Relaxed structures from a DFT study of one Pd atom on free-standing monolayer h-BN with a four-atom hole (one N and its three neighbours) whose 6 rim atoms are replaced by O

They can include metastable forms and reference structures, such as a clean host or a free molecule. Learned potentials proposed many of the starting structures, and made any amorphous part.

A slab (B33N29O6Pd), relaxed in r2SCAN+rVV10:
69
Lattice="14.9964 0 0 -7.4982 12.9873 0 0 0 14" pbc="T T F"
N 11.35 2.123 5.949
B -2.467 7.215 5.948
N -2.461 8.653 5.943
N 0.032 8.657 5.946
B -3.705 9.371 5.947
B -1.214 9.377 5.943
N -3.69 10.807 5.948
N -1.211 10.818 5.944
B -2.454 11.537 5.947
B 0.031 11.543 5.949
B 11.319 0.647 6.027
B 3.745 0.668 5.96
B 6.274 0.718 5.958
B 8.783 0.715 5.971
N 3.719 2.126 5.965
N 6.265 2.16 5.967
N 8.788 2.157 5.983
O -1.154 2.255 5.974
O 1.241 2.257 5.967
B 0.041 2.927 5.971
B 2.472 2.882 5.966
B 4.994 2.862 5.967
B 7.529 2.881 5.977
B 10.057 2.869 6.033
B 12.613 2.888 6.023
N -2.454 4.336 5.975
N 2.527 4.329 5.966
N 5.023 4.316 5.97
N 7.531 4.328 5.981
N 10.039 4.324 5.983
N 0.036 4.362 5.971
B 3.78 5.046 5.967
B 11.286 5.05 5.969
B -1.215 5.069 5.965
B 1.287 5.066 5.964
B 6.28 5.05 5.974
B 8.783 5.053 5.977
N -3.717 6.495 5.954
N -1.217 6.504 5.951
N 1.285 6.502 5.958
N 3.785 6.491 5.966
N 6.288 6.506 5.971
N 8.776 6.509 5.967
B 0.034 7.219 5.95
B 2.534 7.213 5.96
B 5.034 7.218 5.968
B 10.029 7.221 5.958
B 7.532 7.258 5.968
N -4.963 8.666 5.954
N 2.526 8.65 5.959
N 5.028 8.661 5.968
N 7.532 8.73 5.967
B 1.279 9.375 5.951
B 3.77 9.367 5.967
B 6.254 9.432 5.969
B 8.808 9.437 5.961
O -6.113 10.818 5.963
N 1.273 10.816 5.953
N 3.754 10.801 5.974
O 6.179 10.811 5.971
B -4.933 11.524 5.957
B 2.516 11.532 5.967
B 5 11.515 5.974
O -4.911 12.899 5.963
O 4.984 12.886 5.978
N -2.473 12.979 5.954
N 0.03 12.986 5.955
N 2.531 12.971 5.978
Pd 11.348 2.118 8.057

A slab (B33N29O6Pd), relaxed in r2SCAN+rVV10:
69
Lattice="14.9964 0 0 -7.4982 12.9873 0 0 0 14" pbc="T T F"
B 3.716 0.671 6.649
B 11.278 0.671 6.649
N 3.685 2.128 6.645
N 11.309 2.128 6.645
O -1.203 2.262 6.613
O 1.201 2.262 6.613
B -0.001 2.932 6.649
B 2.439 2.884 6.648
B 12.555 2.884 6.648
N 7.497 8.731 6.645
B 6.22 9.432 6.65
B 8.774 9.432 6.649
O -6.142 10.815 6.615
O 6.139 10.815 6.616
B -4.96 11.521 6.65
O -4.94 12.897 6.615
O 4.937 12.897 6.615
N 7.497 0.002 6.711
B 6.242 0.72 6.694
B 8.751 0.72 6.694
N 6.233 2.162 6.675
N 8.761 2.162 6.675
B 4.96 2.865 6.666
B 7.497 2.883 6.674
B 10.033 2.865 6.666
N -2.493 4.329 6.689
N 2.491 4.329 6.689
N 4.988 4.317 6.675
N 7.497 4.329 6.67
N 10.006 4.317 6.675
N -0.001 4.362 6.698
B 3.744 5.047 6.694
B 11.25 5.047 6.694
B -1.254 5.067 6.711
B 1.251 5.067 6.711
B 6.245 5.052 6.675
B 8.749 5.052 6.675
N -1.252 6.502 6.739
N 1.25 6.502 6.739
N 3.75 6.493 6.712
N 6.253 6.507 6.676
N 8.741 6.507 6.675
N 11.244 6.493 6.711
B -2.502 7.214 6.733
B -0.001 7.219 6.748
B 2.5 7.214 6.733
B 4.999 7.22 6.694
B 9.995 7.22 6.694
B 7.497 7.258 6.666
N -4.996 8.665 6.69
N -2.494 8.653 6.739
N 2.492 8.653 6.74
N 4.993 8.665 6.691
B -3.738 9.369 6.712
B -1.248 9.378 6.749
B 1.245 9.378 6.749
B 3.735 9.369 6.712
N -3.721 10.806 6.698
N -1.243 10.82 6.739
N 1.241 10.82 6.739
N 3.719 10.806 6.699
B -2.485 11.538 6.712
B -0.001 11.546 6.733
B 2.483 11.538 6.712
B 4.958 11.521 6.65
N -2.504 12.98 6.689
N 2.502 12.98 6.69
N -0.001 8.658 6.757
Pd -0.001 0.001 7.387
